Relaxed surfaces of CoSbTe (Pmn21)

Miller indices refer to the conventional cell with roughly a = 3.9 Å, b = 5.2 Å, c = 6.2 Å. A slab's termination, or an adsorbate's site, needn't be the most stable one. Unless it was free, the lattice is the bulk crystal's, which may come from another functional.

A (110) slab (6 Co, 6 Sb and 6 Te atoms), relaxed in r2SCAN:
18
Lattice="6.2167 0 0 0 6.5057 0 0 0 21.8954" pbc="T T F"
Sb 5.287 1.359 7.301
Te 3.994 4.484 7.263
Co 3.204 0.233 8.044
Co 6.168 3.526 8.093
Te 0.867 5.864 8.341
Sb 2.256 2.56 8.533
Te 3.982 0.082 10.323
Sb 5.309 3.336 10.344
Co 0.01 5.622 10.875
Co 3.119 2.355 11.02
Te 0.873 1.389 11.572
Sb 2.2 4.641 11.551
Sb 5.364 5.417 13.362
Te 3.975 2.114 13.554
Co 3.06 4.452 13.803
Co 0.096 1.239 13.851
Sb 2.179 0.112 14.594
Te 0.886 3.494 14.632

A (110) slab with H added as an adsorbate (6 Co, 1 H, 6 Sb and 6 Te atoms), relaxed in r2SCAN with the first 10 atoms held:
19
Lattice="6.2167 0 0 0 6.5057 0 0 0 21.8954" pbc="T T F"
Te 3.994 4.484 6.013
Sb 5.287 1.359 6.051
Co 3.204 0.233 6.794
Co 6.168 3.526 6.843
Te 0.867 5.864 7.091
Sb 2.256 2.56 7.283
Te 3.982 0.082 9.073
Sb 5.309 3.336 9.094
Co 0.01 5.622 9.625
Co 3.119 2.355 9.77
Te 0.865 1.414 10.33
Sb 2.19 4.645 10.318
Sb 5.391 5.4 12.119
Te 3.991 2.127 12.271
Co 3.069 4.456 12.563
Co 0.076 1.203 12.698
Sb 2.223 0.123 13.327
Te 0.891 3.523 13.487
H 5.834 0.917 14.069

A (110) slab with H added as an adsorbate (6 Co, 1 H, 6 Sb and 6 Te atoms), relaxed in r2SCAN with the first 10 atoms held:
19
Lattice="6.2167 0 0 0 6.5057 0 0 0 21.8954" pbc="T T F"
Te 3.994 4.484 6.013
Sb 5.287 1.359 6.051
Co 3.204 0.233 6.794
Co 6.168 3.526 6.843
Te 0.867 5.864 7.091
Sb 2.256 2.56 7.283
Te 3.982 0.082 9.073
Sb 5.309 3.336 9.094
Co 0.01 5.622 9.625
Co 3.119 2.355 9.77
Sb 2.186 4.596 10.215
Te 0.866 1.41 10.339
H 2.7 6.001 11.91
Sb 5.403 5.563 12.133
Te 3.958 2.285 12.341
Co 3.049 4.681 12.538
Co 0.086 1.396 12.652
Te 0.888 3.674 13.432
Sb 2.134 0.365 13.612

A (110) slab with Cl added as an adsorbate (1 Cl, 6 Co, 6 Sb and 6 Te atoms), relaxed in r2SCAN with the first 10 atoms held:
19
Lattice="6.2167 0 0 0 6.5057 0 0 0 21.8954" pbc="T T F"
Te 3.994 4.484 6.013
Sb 5.287 1.359 6.051
Co 3.204 0.233 6.794
Co 6.168 3.526 6.843
Te 0.867 5.864 7.091
Sb 2.256 2.56 7.283
Te 3.982 0.082 9.073
Sb 5.309 3.336 9.094
Co 0.01 5.622 9.625
Co 3.119 2.355 9.77
Sb 2.193 4.65 10.314
Te 0.864 1.405 10.386
Sb 5.42 5.4 12.093
Te 3.998 2.169 12.213
Co 3.095 4.482 12.55
Co 0.09 1.213 12.751
Sb 2.296 0.142 13.323
Te 0.936 3.577 13.492
Cl 5.534 0.78 14.821

A (110) slab with Cl added as an adsorbate (1 Cl, 6 Co, 6 Sb and 6 Te atoms), relaxed in r2SCAN with the first 10 atoms held:
19
Lattice="6.2167 0 0 0 6.5057 0 0 0 21.8954" pbc="T T F"
Te 3.994 4.484 6.013
Sb 5.287 1.359 6.051
Co 3.204 0.233 6.794
Co 6.168 3.526 6.843
Te 0.867 5.864 7.091
Sb 2.256 2.56 7.283
Te 3.982 0.082 9.073
Sb 5.309 3.336 9.094
Co 0.01 5.622 9.625
Co 3.119 2.355 9.77
Te 0.861 1.411 10.302
Sb 2.203 4.632 10.288
Sb 5.373 5.45 12.144
Te 4.002 2.182 12.268
Co 0.084 1.293 12.628
Co 3.066 4.487 12.584
Sb 2.185 0.178 13.254
Te 0.905 3.538 13.452
Cl 2.698 0.429 15.57
